Relaxed point defects in Mg2ZnTe3 (Cc)

Each is one defect in a periodic cell, named by the atoms that it adds and removes. Nearby atoms may have rearranged, and its site needn't be the most stable one. Unless it was free, the lattice is the bulk crystal's, which may come from another functional.

One interstitial Fe atom (FeMg24Te36Zn12, net moment 2 μB), relaxed in r2SCAN+rVV10 with the lattice free:
73
Lattice="-9.0957 6.7373 -7.314 -0.0186 -13.4642 0.0324 -5.1036 -13.5067 14.5807" pbc="T T T"
Mg -9.111 -5.582 -7.265
Mg -9.101 3.325 -7.297
Mg -6.534 -1.179 -3.664
Mg -6.479 -10.092 -3.614
Mg -10.379 -7.883 -3.638
Zn -6.501 -5.688 -3.604
Zn -10.358 1.07 -3.648
Te -7.757 -3.509 -2.764
Te -7.85 1.109 -2.794
Te -3.847 -10.284 -2.738
Te -4.002 -5.688 -2.736
Te -3.913 -1.152 -2.694
Te -7.764 -7.807 -2.636
Mg -7.765 -12.349 0.017
Mg -3.891 -10.163 0.03
Mg -11.626 -10.146 0.005
Zn -7.762 -7.832 0.023
Zn -0.032 -7.811 0.016
Mg -11.611 -5.615 -0.01
Mg -3.896 -5.618 0.032
Mg -7.755 -3.416 0.009
Zn -11.6 -1.073 -0.001
Zn -3.854 -1.097 0.035
Te -8.997 -10.013 0.888
Te -1.262 -9.988 0.903
Te -5.253 -7.884 0.876
Te -5.121 -3.266 0.882
Te -9.103 -1.138 0.874
Te -1.357 -1.13 0.857
Te -5.153 -12.455 1.019
Te -9.004 -5.708 1.002
Te -1.275 -5.694 1.006
Mg -5.146 -7.859 3.646
Mg -12.899 -16.801 3.68
Mg -5.174 -16.791 3.699
Mg -9.02 -14.616 3.694
Zn -12.931 -12.419 3.651
Zn -5.166 -12.432 3.695
Mg -9.041 -10.083 3.665
Mg -1.291 -10.079 3.675
Zn -9.033 -5.685 3.664
Te -2.529 -16.953 4.546
Te -10.427 -12.359 4.49
Te -2.65 -12.355 4.527
Te -6.383 -10.203 4.483
Te -6.523 -5.605 4.526
Te -10.268 -16.954 4.551
Te -10.315 -7.795 4.626
Te -6.422 -14.52 4.734
Te -2.53 -7.776 4.653
Mg -6.305 -9.981 7.231
Mg -6.421 -19.057 7.335
Mg -10.389 -16.921 7.322
Mg -10.401 -12.347 7.26
Zn -10.315 -7.843 7.278
Zn -6.401 -14.457 7.417
Te -11.724 -14.625 8.141
Te -7.768 -12.16 8.116
Te -7.804 -7.834 8.149
Te -7.769 -16.77 8.244
Te -3.87 -14.606 8.175
Te -11.583 -10.001 8.162
Te -3.723 -9.998 8.183
Te -11.611 -19.214 8.318
Te -3.812 -19.165 8.306
Fe -7.994 -14.343 9.355
Mg -3.856 -14.629 10.948
Zn -7.612 -12.444 10.906
Mg -7.735 -21.444 10.963
Mg -7.714 -16.947 11.01
Te -5.068 -16.982 11.828
Te -5.137 -12.337 11.83
Te -5.113 -21.268 11.937
